Relaxed structures: amorphous Si94Al6 oxynitride with 13% N

A learned potential made each cell by melting and quenching, and DFT then relaxed it at 0 K.

A cell of the glass, with its volume free (Al2N8O55Si32), relaxed in r2SCAN+rVV10:
97
Lattice="11.211 0 0 0 11.211 0 0 0 11.211" pbc="T T T"
O 0.969 10.985 0.179
O 3.111 1.182 0.348
Si 6.449 5.217 0.558
O 10.791 8.897 0.57
O 7.479 1.348 0.88
Al 2.648 7.595 1.063
O 6.047 8.726 1.23
O 7.535 4.218 1.27
Si 0.562 9.926 1.339
N 5.081 0.68 1.547
O 1.988 6.077 1.515
O 5.605 6.124 1.612
O 1.819 8.982 1.747
Si 7.802 2.704 1.768
O 11.174 4.189 1.811
Si 3.469 0.951 1.951
O 9.359 2.44 2.086
Si 6.602 0.771 2.199
Si 5.485 7.637 2.226
Si 0.992 5.291 2.463
O 3.846 8.062 2.473
O 11.095 10.66 2.59
O 2.862 10.886 2.728
O 3.033 2.189 2.873
Si 10.456 3.235 2.928
O 6.86 2.208 3.023
O 7.115 10.708 3.027
O 11.151 6.295 3.228
Si 3.097 9.395 3.344
N 0.276 1.974 3.546
O 1.763 4.321 3.53
Si 10.515 0.535 3.631
O 8.436 6.425 3.558
O 6.092 7.636 3.687
Si 1.861 2.72 3.828
Si 9.841 5.836 4.094
O 1.806 8.959 4.245
N 9.806 4.093 4.266
N 9.221 0.207 4.516
Si 7.471 7.365 4.48
O 4.269 9.711 4.459
Si 7.853 10.415 4.479
O 8.185 8.807 4.653
O 2.252 2.607 5.394
O 10.016 6.511 5.561
O 6.571 10.556 5.553
Si 1.258 8.713 5.724
O 6.959 6.503 5.78
Si 5.153 9.802 5.824
Si 10.181 3.694 5.949
O 1.509 7.135 6.045
N 0.404 4.658 6.116
O 10.858 8.867 6.185
Si 0.181 6.27 6.414
O 5.265 8.282 6.401
Si 1.378 3.354 6.557
O 4.342 5.728 6.619
N 11.128 2.403 6.749
Si 5.644 6.745 6.72
O 8.826 3.902 6.847
N 1.673 9.913 6.874
O 4.315 10.569 7.017
O 10.241 11.104 7.36
Si 0.012 9.833 7.467
O 2.427 3.933 7.62
Si 3.685 4.918 7.894
Si 3.039 10.064 7.874
Si 10.533 1.369 7.955
O 11.058 6.537 7.974
O 6.024 6.471 8.276
Si 8.65 3.514 8.443
O 4.742 3.882 8.484
O 8.518 6.982 8.55
O 3.356 8.573 8.494
O 9.204 2.01 8.612
O 3.148 6 9.011
Si 9.851 6.198 8.996
O 7.182 3.515 9.076
O 2.53 10.971 9.128
O 0.376 1.14 9.177
O 9.575 4.622 9.216
N 0.156 9.543 9.189
Si 7.1 7.073 9.331
Si 5.676 3.333 9.649
Si 3.046 7.478 9.6
O 6.636 8.542 9.691
Si 1.034 11.007 9.783
O 5.303 1.821 10.045
O 10.378 6.939 10.324
Si 0.051 8.278 10.359
O 4.804 10.505 10.441
O 1.65 7.714 10.5
O 7.195 6.151 10.678
Al 5.46 8.991 10.846
O 3.986 7.762 10.941
O 5.433 4.244 10.974
Si 4.646 0.75 11.06

A cell of the glass, with its volume free (Al2N8O55Si32), relaxed in r2SCAN+rVV10:
97
Lattice="11.0341 0 0 0 11.0341 0 0 0 11.0341" pbc="T T T"
Si 4.707 1.355 0.063
O 8.633 2.454 0.145
O 4.131 2.85 0.122
O 6.283 1.446 0.278
Si 3.235 4.08 0.646
O 10.286 4.616 0.618
Si 6.895 8.348 0.852
Si 0.773 2.188 1.096
O 1.841 3.402 1.148
O 4.11 0.375 1.173
Si 9.901 8.158 1.172
O 10.829 9.518 1.259
O 8.364 8.61 1.496
N 1.379 0.796 1.839
O 5.756 8.132 1.946
O 10.519 2.617 2.045
O 3.834 4.773 1.978
Si 10.051 4.161 2.215
Si 2.982 0.217 2.27
Si 0.809 10.237 2.285
O 10.485 7.244 2.376
O 2.381 9.731 2.464
O 8.529 4.517 2.595
O 1.962 6.415 3.015
O 11.017 4.877 3.264
Si 3.297 5.539 3.293
Si 0.407 6.444 3.377
Si 5.652 7.47 3.406
O 3.672 0.857 3.587
O 6.852 6.368 3.564
O 4.354 6.623 3.748
O 0.218 10.15 3.818
Si 7.797 5.124 3.927
O 5.514 8.779 4.314
O 3.16 4.469 4.501
O 7.153 3.806 4.663
O 8.888 5.742 4.936
O 0.125 7.009 4.875
O 1.158 2.968 5.134
Si 3.656 0.662 5.192
Si 0.698 10.604 5.293
O 9.531 3.047 5.454
O 2.259 10.924 5.483
Si 2.631 3.476 5.631
O 10.832 0.864 5.708
O 4.898 10.805 5.742
O 3.59 2.172 5.839
Si 10.914 2.433 5.921
Si 7.95 3.088 5.896
Si 10.027 6.378 5.852
Si 5.492 9.262 5.852
O 7.073 8.844 6.135
O 7.542 1.605 6.363
O 0.316 9.583 6.483
O 10.801 5.237 6.697
O 4.509 8.309 6.702
O 9.302 7.447 6.836
O 2.294 4.274 7.021
O 7.864 4.132 7.101
Si 8.18 8.535 7.254
O 8.97 10.026 7.331
Al 7.575 0.429 7.595
O 0.229 2.88 7.63
Si 0.849 4.604 7.707
Si 10.579 10.045 7.832
O 6.208 10.384 8.01
Si 3.885 8.078 8.18
O 10.642 0.543 8.345
O 2.982 6.728 8.284
O 2.101 1.23 8.605
N 2.895 9.4 8.625
Si 7.733 4.329 8.69
O 6.821 5.67 8.777
N 7.651 8.372 8.847
Si 0.581 1.691 8.897
O 0.069 9.087 8.997
O 7.007 2.969 9.247
N 0.851 5.346 9.186
O 5.12 7.728 9.193
Si 2.896 10.968 9.295
N 7.926 0.39 9.42
N 9.251 4.497 9.422
Si 6.602 7.123 9.423
Si 7.003 9.946 9.411
O 4.302 0.613 9.708
Si 2.237 6.265 9.7
Si 1.556 8.964 9.776
Al 10.382 5.848 10.143
Si 7.469 1.761 10.278
N 0.157 2.325 10.421
O 1.79 10.498 10.448
O 3.152 5.162 10.506
Si 9.793 3.377 10.564
N 1.746 7.564 10.593
O 9.876 7.317 10.85
O 6.464 9.59 10.903
O 6.897 6.983 11.006

A cell of the glass, with its volume free (Al2N8O55Si32), relaxed in r2SCAN+rVV10:
97
Lattice="11.2231 0 0 0 11.2231 0 0 0 11.2231" pbc="T T T"
O 5.848 4.432 0.05
O 5.596 1.466 0.142
Si 9.28 2.932 0.252
O 1.902 9.321 0.525
Si 4.266 0.615 0.57
Si 6.985 1.503 1.019
Al 6.529 9.981 1.135
N 6.476 8.063 1.237
O 4.817 10.451 1.175
N 10.488 2.832 1.274
O 3.354 1.746 1.355
Si 3.191 3.376 1.43
Si 6.056 4.205 1.648
O 10.9 5.456 1.771
O 7.167 0.208 1.94
O 7.027 2.916 1.855
Si 1.428 9.098 2.041
O 1.768 3.772 2.057
O 6.916 5.497 2.087
O 8.974 7.261 2.102
Si 0.12 3.935 2.191
O 4.539 3.96 2.224
O 0.463 7.825 2.223
Si 7.363 7.054 2.293
O 0.478 10.351 2.416
Si 10.479 6.796 2.548
O 2.751 9.105 3.022
O 0.539 1.507 3.431
O 6.921 7.35 3.83
Si 0.513 11.174 3.778
N 11.079 3.94 3.945
O 4.438 11.158 3.924
O 10.379 6.529 4.161
Si 3.23 10.099 4.236
Si 0.598 2.589 4.636
O 6.004 4.886 4.587
O 1.863 10.866 4.644
O 5.648 2.232 4.763
O 10.491 10.852 4.761
Si 10.6 5.167 5.018
Si 6.248 6.459 4.992
O 2.11 2.801 5.089
Si 5.127 0.725 5.183
O 4.75 6.95 5.299
O 3.794 9.324 5.544
Si 5.751 3.621 5.57
O 6.363 11.149 5.806
O 11.024 1.947 5.929
O 9.28 4.729 5.861
Si 10.337 0.494 6.128
O 2.264 7.368 6.149
O 0.527 5.379 6.161
Si 3.795 7.867 6.194
O 4.01 0.868 6.323
N 7.295 6.523 6.349
O 8.024 9.328 6.28
O 8.778 0.692 6.447
Al 2.974 2.193 6.404
O 4.322 3.723 6.421
O 6.964 3.745 6.632
Si 8.006 4.993 6.812
Si 7.606 10.855 6.764
Si 8.114 7.888 7.004
Si 1.5 6.273 7.056
O 9.648 7.389 7.225
O 11.071 10.895 7.314
O 4.432 7.788 7.706
O 2.694 5.446 7.768
Si 3.548 4.095 7.872
O 2.614 2.808 7.978
O 0.755 7.014 8.28
O 8.315 5.04 8.388
O 7.586 8.22 8.512
N 7.349 10.945 8.472
Si 10.486 7.497 8.623
Si 10.936 10.541 8.88
O 4.684 4.326 8.967
O 10.439 9.022 9.117
Si 4.25 7.912 9.298
Si 7.076 9.508 9.354
O 9.85 0.31 9.538
O 3.02 8.883 9.526
O 1.125 10.704 9.59
O 9.87 6.565 9.79
Si 8.574 5.6 9.874
O 5.656 8.697 9.911
Si 8.293 0.279 9.992
N 4.599 6.623 10.401
Si 2.355 10.085 10.402
O 3.35 0.118 10.544
Si 4.525 4.881 10.474
O 7.342 6.469 10.462
O 8.84 4.327 10.812
N 7.631 10.135 10.812
N 8.21 1.679 11.009
Si 6.094 7.325 11.002
O 3.262 4.165 11.196

A cell of the glass, with its volume free (Al2N8O55Si32), relaxed in r2SCAN+rVV10:
97
Lattice="10.8767 0 0 0 10.8767 0 0 0 10.8767" pbc="T T T"
N 0.125 7.523 0.091
O 7.637 1.993 0.219
Si 4.088 3.031 0.226
Si 2.465 9.171 0.422
Si 1.43 6.422 0.466
O 5.014 1.767 0.601
O 4.005 9.761 0.59
O 9.364 9.612 0.791
O 7.18 8.237 0.899
O 0.448 1.69 0.969
N 2.532 7.575 1.125
N 1.129 9.959 1.142
Si 6.263 6.95 1.188
Si 10.705 8.811 1.242
Si 6.5 1.789 1.317
O 3.441 3.652 1.539
O 1.173 5.154 1.492
O 7.156 5.802 1.871
Si 0.92 0.536 1.98
O 6.455 3.188 2.089
O 5.028 7.354 2.143
O 6.811 0.473 2.239
Si 2.329 4.456 2.431
Si 3.46 7.25 2.548
Si 6.746 4.581 2.83
O 10.617 8.481 2.833
O 3.019 5.773 3.068
N 1.052 0.743 3.543
O 1.877 3.337 3.483
Si 7.741 0.124 3.553
O 5.382 4.988 3.608
O 8.764 1.354 3.705
O 8.379 9.502 3.669
O 3.121 8.254 3.77
N 7.939 4.344 3.939
O 9.213 6.833 4.051
Si 9.566 8.429 4.082
Si 1.783 1.959 4.412
Al 8.641 2.813 4.653
O 5.639 2.739 4.817
Si 8.842 5.451 4.793
O 6.654 0.109 4.863
O 3.152 1.306 5.031
Si 5.166 4.281 5.042
O 9.938 4.142 5.066
O 3.614 4.267 5.437
Si 3.135 8.361 5.404
O 1.22 5.314 5.553
O 10.051 8.808 5.598
Si 6.351 1.595 5.717
O 0.961 2.549 5.722
O 6.503 7.74 5.687
N 4.215 9.611 5.833
O 3.447 6.849 5.981
O 1.661 8.626 6.033
Al 6.046 9.396 5.969
O 7.794 2.191 6.058
Si 0.378 4.013 6.052
Si 3.753 0.351 6.207
O 5.92 5.12 6.196
Si 2.737 5.41 6.165
O 8.359 5.909 6.274
Si 6.828 6.421 6.563
O 5.17 1.074 6.684
Si 0.266 8.775 6.827
O 2.738 0.354 7.447
O 6.826 9.887 7.429
O 10.603 4.077 7.496
O 2.401 4.804 7.626
O 0.402 10.114 7.755
O 10.823 7.637 7.97
O 6.68 6.683 8.152
Si 1.739 10.63 8.547
O 7.205 1.38 8.575
O 4.184 6.11 8.681
Si 6.575 10.774 8.72
Si 10.033 4.208 8.98
O 8.575 3.521 9.12
Si 3.091 4.981 9.082
O 5.007 0.05 9.17
Si 5.479 6.85 9.206
O 9.868 5.719 9.432
Si 10.156 7.292 9.433
O 5.158 8.418 9.402
O 1.36 1.007 9.499
N 2.548 9.462 9.542
Si 8.243 2.021 9.611
O 8.781 8.125 9.595
O 9.656 1.213 9.736
N 3.772 3.583 9.657
Si 4.251 9.679 9.822
O 0.2 3.403 9.939
O 1.961 5.763 9.975
O 7.317 10.217 10.066
Si 0.197 1.816 10.232
O 5.816 6.266 10.67
Si 8.134 9.045 10.76

A cell of the glass, with its volume free (AlN9O56Si34), relaxed in r2SCAN+rVV10:
100
Lattice="11.0154 0 0 0 11.0154 0 0 0 11.0154" pbc="T T T"
Si 4.097 0.213 0.448
O 3.259 9.804 0.382
Si 7.165 10.042 0.457
O 5.679 10.727 0.605
Si 10.662 6.822 0.766
O 2.584 3.852 1.085
O 9.93 5.408 1.097
O 9.657 8.057 1.057
O 7.086 8.611 1.238
O 8.153 11.013 1.32
O 3.276 1.268 1.431
O 0.881 7.033 1.825
Si 2.457 2.621 2.122
Si 8.392 8.091 2.069
O 8.041 3.931 2.38
Si 9.058 5.216 2.432
N 0.803 2.78 2.756
N 8.16 6.594 2.791
Si 8.346 10.782 2.919
O 3.13 7.227 3.147
O 5.927 2.676 3.246
Si 1.539 7.536 3.219
O 8.681 9.216 3.225
O 9.707 0.611 3.259
O 3.343 2.927 3.455
O 1.426 9.119 3.528
O 6.846 0.004 3.583
O 1.466 0.521 3.603
Si 0.097 1.395 3.565
O 10.062 4.825 3.641
Si 7.181 3.559 3.668
O 5.603 7.675 3.811
N 3.981 9.829 3.888
Si 0.142 3.756 4.14
Al 6.945 6.685 4.121
Si 4.112 8.113 4.087
Si 2.294 10.287 4.24
Si 4.65 2.491 4.25
O 6.496 4.928 4.394
Si 5.47 10.64 4.427
O 0.966 6.925 4.581
O 4.713 1.001 4.796
O 10.658 2.333 4.844
O 8.035 3.017 4.932
N 0.748 4.614 5.517
O 4.861 3.39 5.574
O 7.416 6.938 5.728
O 3.566 7.923 5.678
O 6.079 9.839 5.692
Si 5.788 4.637 5.947
O 2.025 10.558 5.851
Si 0.402 6.311 5.956
O 9.968 7.027 6.042
O 2.152 2.202 6.081
O 4.915 5.909 6.173
Si 7.882 2.939 6.549
Si 1.563 3.613 6.608
O 7.147 1.522 6.793
Si 8.549 7.261 6.78
Si 2.251 0.777 6.887
Si 4.381 7.229 6.87
N 6.936 4.275 7.128
O 2.748 4.541 7.233
Si 6.486 9.342 7.173
O 3.768 0.676 7.424
N 8.079 8.771 7.44
O 9.16 2.923 7.529
O 5.515 8.111 7.518
N 1 6.679 7.615
O 0.616 3.38 7.886
O 8.598 6.231 8.035
O 8.924 0.05 8.153
Si 7.442 0.759 8.2
O 1.205 0.867 8.163
Si 2.246 5.681 8.259
O 3.663 6.616 8.262
N 6.164 10.65 8.281
Si 7.474 5.193 8.543
Si 8.909 9.539 8.722
Si 4.518 10.98 8.652
O 10.39 8.86 8.757
O 3.837 9.526 8.886
Si 0.8 2.235 9.006
Si 0.471 7.681 9.01
Si 8.939 2.819 9.168
O 6.278 6.077 9.207
O 7.661 1.81 9.421
O 8.297 4.251 9.598
O 1.871 5.2 9.746
O 1.815 8.268 9.716
O 10.354 2.271 9.769
Si 4.755 6.032 9.784
O 2.046 2.637 9.949
O 4.22 0.862 9.97
N 4.336 4.51 10.124
O 8.009 9.666 10.103
O 10.882 6.773 10.2
Si 3.301 8.71 10.179
Si 2.803 4.02 10.495
O 4.28 7.431 10.529
